Relaxed surfaces of V3Ni10Ga (C2/m)

Miller indices refer to the conventional cell with roughly a = 7.1 Å, b = 6.9 Å, c = 12.7 Å, beta = 98.3°. A slab's termination, or an adsorbate's site, needn't be the most stable one. Unless it was free, the lattice is the bulk crystal's, which may come from another functional.

A (001) slab (2 Ga, 20 Ni and 6 V atoms), relaxed in RPBE:
28
Lattice="5.0518 0 0 -0.1293 5.0502 0 0 0 25.6276" pbc="T T F"
Ga 3.703 1.315 7.114
Ni 1.176 1.312 7.45
Ni 3.642 3.841 7.45
Ni 1.116 3.836 7.474
Ni 2.543 0.123 9.174
Ni 4.865 2.505 9.174
V 2.342 2.642 9.185
V -0.116 5.038 9.186
Ni 1.178 1.314 10.997
Ni 3.704 1.314 11.032
Ni 1.113 3.839 10.984
Ni 3.639 3.839 10.997
Ni 5.008 0.043 12.814
V 2.478 0.057 12.814
Ni 2.399 2.586 12.814
V 4.929 2.571 12.814
Ni 1.178 1.314 14.631
Ni 3.704 1.314 14.595
Ni 1.113 3.839 14.644
Ni 3.639 3.839 14.631
V 2.343 2.641 16.442
V -0.115 5.037 16.442
Ni 2.543 0.123 16.454
Ni 4.865 2.505 16.454
Ni 1.18 1.317 18.178
Ni 1.11 3.842 18.154
Ni 3.636 3.837 18.178
Ga 3.705 1.313 18.514

A (001) slab with O added as an adsorbate (2 Ga, 20 Ni, 1 O and 6 V atoms), relaxed in RPBE with the first 20 atoms held:
29
Lattice="5.0518 0 0 -0.1293 5.0502 0 0 0 25.6276" pbc="T T F"
Ga 3.703 1.315 5.864
Ni 1.176 1.312 6.2
Ni 1.116 3.836 6.224
Ni 3.642 3.841 6.2
Ni 2.543 0.123 7.924
Ni 4.865 2.505 7.924
V 2.342 2.642 7.935
V -0.116 5.038 7.936
Ni 1.178 1.314 9.747
Ni 1.113 3.839 9.734
Ni 3.639 3.839 9.747
Ni 3.704 1.314 9.782
Ni 5.008 0.043 11.564
V 2.478 0.057 11.564
Ni 2.399 2.586 11.564
V 4.929 2.571 11.564
Ni 3.704 1.314 13.345
Ni 1.178 1.314 13.381
Ni 1.113 3.839 13.394
Ni 3.639 3.839 13.381
Ni 2.529 0.109 15.141
V 2.347 2.619 15.153
V 4.913 5.042 15.152
Ni 4.886 2.525 15.289
Ni 1.142 1.226 16.972
Ni 1.113 3.838 16.953
Ni 3.553 3.801 16.97
Ga 3.687 1.296 17.242
O 2.204 4.961 18.05

A (001) slab with O added as an adsorbate (2 Ga, 20 Ni, 1 O and 6 V atoms), relaxed in RPBE with the first 20 atoms held:
29
Lattice="5.0518 0 0 -0.1293 5.0502 0 0 0 25.6276" pbc="T T F"
Ga 3.703 1.315 5.864
Ni 1.176 1.312 6.2
Ni 1.116 3.836 6.224
Ni 3.642 3.841 6.2
Ni 2.543 0.123 7.924
Ni 4.865 2.505 7.924
V 2.342 2.642 7.935
V -0.116 5.038 7.936
Ni 1.178 1.314 9.747
Ni 1.113 3.839 9.734
Ni 3.639 3.839 9.747
Ni 3.704 1.314 9.782
Ni 5.008 0.043 11.564
V 2.478 0.057 11.564
Ni 2.399 2.586 11.564
V 4.929 2.571 11.564
Ni 3.704 1.314 13.345
Ni 1.178 1.314 13.381
Ni 1.113 3.839 13.394
Ni 3.639 3.839 13.381
V 2.318 2.664 15.107
V -0.117 5.039 15.118
Ni 2.607 0.135 15.315
Ni 4.854 2.441 15.315
Ni 0.795 4.15 16.963
Ni 1.449 1.675 17.094
Ni 3.285 3.559 17.094
Ga 4.119 0.909 17.378
O 2.932 2.067 18.277

A (001) slab with CO added as an adsorbate (1 C, 2 Ga, 20 Ni, 1 O and 6 V atoms), relaxed in RPBE with the first 20 atoms held:
30
Lattice="5.0518 0 0 -0.1293 5.0502 0 0 0 25.6276" pbc="T T F"
Ga 3.703 1.315 5.864
Ni 1.176 1.312 6.2
Ni 1.116 3.836 6.224
Ni 3.642 3.841 6.2
Ni 2.543 0.123 7.924
Ni 4.865 2.505 7.924
V 2.342 2.642 7.935
V -0.116 5.038 7.936
Ni 1.178 1.314 9.747
Ni 1.113 3.839 9.734
Ni 3.639 3.839 9.747
Ni 3.704 1.314 9.782
Ni 5.008 0.043 11.564
V 2.478 0.057 11.564
Ni 2.399 2.586 11.564
V 4.929 2.571 11.564
Ni 3.704 1.314 13.345
Ni 1.178 1.314 13.381
Ni 1.113 3.839 13.394
Ni 3.639 3.839 13.381
Ni 2.494 0.178 15.227
Ni 4.913 2.45 15.227
V 2.345 2.676 15.168
V -0.119 5.002 15.169
Ni 1.113 3.839 16.903
Ni 3.638 3.839 16.887
Ni 1.178 1.314 17.191
Ga 3.704 1.314 17.166
C 1.177 1.314 18.972
O 1.178 1.314 20.131

A (001) slab with CO added as an adsorbate (1 C, 2 Ga, 20 Ni, 1 O and 6 V atoms), relaxed in RPBE with the first 20 atoms held:
30
Lattice="5.0518 0 0 -0.1293 5.0502 0 0 0 25.6276" pbc="T T F"
Ga 3.703 1.315 5.864
Ni 1.176 1.312 6.2
Ni 1.116 3.836 6.224
Ni 3.642 3.841 6.2
Ni 2.543 0.123 7.924
Ni 4.865 2.505 7.924
V 2.342 2.642 7.935
V -0.116 5.038 7.936
Ni 1.178 1.314 9.747
Ni 1.113 3.839 9.734
Ni 3.639 3.839 9.747
Ni 3.704 1.314 9.782
Ni 5.008 0.043 11.564
V 2.478 0.057 11.564
Ni 2.399 2.586 11.564
V 4.929 2.571 11.564
Ni 3.704 1.314 13.345
Ni 1.178 1.314 13.381
Ni 1.113 3.839 13.394
Ni 3.639 3.839 13.381
Ni 2.556 0.076 15.183
V 2.335 2.608 15.154
Ni 4.85 2.56 15.237
V -0.106 5.042 15.182
Ni 1.214 1.285 16.9
Ni 1.099 3.79 17.006
Ni 3.531 3.753 17.084
Ga 3.79 1.254 17.184
C 2.252 3.866 18.537
O 2.194 3.94 19.708
